Relaxed surfaces of YPO4 (I41/amd)

Miller indices refer to the conventional cell with roughly a = 6.9 Å, c = 6.0 Å. A slab's termination, or an adsorbate's site, needn't be the most stable one. Unless it was free, the lattice is the bulk crystal's, which may come from another functional.

A (100) slab (24 O, 6 P and 6 Y atoms), relaxed in r2SCAN:
36
Lattice="6.0251 0 0 0 6.9041 0 0 0 24.6156" pbc="T T F"
O 0.238 1.726 7.673
O 5.787 5.178 7.673
O 4.243 0.537 8.77
P 5.246 1.726 8.789
O 4.243 2.915 8.77
O 1.782 3.989 8.77
P 0.779 5.178 8.789
O 1.782 6.367 8.77
Y 2.161 1.726 8.91
Y 3.864 5.178 8.91
O 0.108 1.726 10.082
O 5.917 5.178 10.082
O 2.769 1.726 11.103
O 3.256 5.178 11.103
O 4.69 0.516 12.308
Y 0.707 1.726 12.308
P 3.735 1.726 12.308
O 4.69 2.936 12.308
O 1.335 3.968 12.308
P 2.29 5.178 12.308
Y 5.318 5.178 12.308
O 1.335 6.388 12.308
O 2.769 1.726 13.512
O 3.256 5.178 13.512
O 0.108 1.726 14.534
O 5.917 5.178 14.534
Y 2.161 1.726 15.706
Y 3.864 5.178 15.706
O 4.243 0.537 15.845
P 5.246 1.726 15.826
O 4.243 2.915 15.845
O 1.782 3.989 15.845
P 0.779 5.178 15.826
O 1.782 6.367 15.845
O 0.238 1.726 16.943
O 5.787 5.178 16.943

A (101) slab (24 O, 6 P and 6 Y atoms), relaxed in r2SCAN:
36
Lattice="5.7366 0 0 -1.582 5.5142 0 0 0 27.7838" pbc="T T F"
Y 1.501 1.03 7.939
O 3.113 2.562 7.94
O -1.109 4.573 7.94
O 1.64 5.247 8.483
O -0.18 2.297 8.593
P 4.294 3.248 8.629
P 1.456 5.386 9.976
O 1.787 0.815 10.103
O 4.081 3.409 10.171
O 4.253 0.472 10.707
O 1.214 4.053 10.707
Y 0.104 2.083 11.064
Y 3.031 4.2 12.187
O 0.491 0.282 12.618
O 1.942 2.207 12.618
O 4.812 2.858 12.933
P 1.729 0.858 13.325
O 1.376 5.446 13.259
P 4.599 3.018 14.458
O 3.37 3.945 14.524
O 1.516 1.019 14.851
O 4.386 1.669 15.166
O 0.1 3.595 15.166
Y 1.715 5.191 15.597
Y 0.488 1.794 16.72
O 2.075 3.404 17.076
O 3.532 5.337 17.076
O 2.247 0.468 17.613
O 4.541 3.062 17.681
P 3.29 4.005 17.808
P 2.034 0.628 19.155
O 0.771 1.58 19.19
O 3.106 4.143 19.301
O 3.215 1.315 19.844
Y 4.827 2.846 19.844
O 0.118 4.818 19.844

A (310) slab (40 O, 10 P and 10 Y atoms), relaxed in r2SCAN:
60
Lattice="6.0251 0 0 -3.0125 10.9163 0 0 0 27.4124" pbc="T T F"
O 2.608 10.126 7.674
O 1.764 0.493 8.317
P -2.327 10.399 8.71
O 3.171 6.699 8.76
Y 0.684 10.32 8.887
O -1.416 9.168 9.095
O 1.151 8.185 9.427
P 2.168 7.065 9.825
O 2.777 3.409 9.861
Y -0.931 7.104 9.935
O 2.804 10.825 9.941
O 1.169 5.932 10.185
O -1.244 4.91 10.506
O 3.203 0.141 10.941
P 3.79 3.788 10.917
Y 0.848 3.836 11.024
O 3.056 7.473 11.048
O 4.799 2.658 11.274
O 1.308 1.692 11.725
O -0.273 7.805 12.017
P 2.252 0.538 12.091
Y 5.276 0.55 12.056
O 2.907 4.217 12.134
O -1.725 10.313 12.471
O 1.653 9.328 12.776
O 0.259 4.537 13.106
O 3.229 0.922 13.216
P 0.701 8.181 13.158
Y 3.696 8.189 13.164
O 1.66 7.035 13.542
O -1.66 6.064 13.87
O -0.216 1.262 14.196
Y 2.329 4.91 14.248
P -0.701 4.919 14.254
O -0.259 8.563 14.307
O 4.372 3.772 14.637
O 1.725 2.786 14.942
P 0.76 1.645 15.321
O 3.118 8.883 15.278
Y 3.762 1.633 15.356
O 0.273 5.294 15.396
O 1.705 0.491 15.688
O 1.226 10.442 16.138
O 2.97 5.627 16.365
Y -0.848 9.264 16.388
O -0.191 2.042 16.472
P 2.235 9.311 16.495
O 1.244 8.189 16.906
O -1.169 7.167 17.227
O 3.221 2.275 17.472
Y 0.931 5.996 17.477
P 3.857 6.035 17.588
O 3.248 9.691 17.551
O -1.151 4.914 17.986
O 1.416 3.932 18.317
Y -0.684 2.779 18.525
P 2.327 2.7 18.703
O 2.854 6.401 18.652
O 1.248 1.69 19.095
O 3.417 2.974 19.739
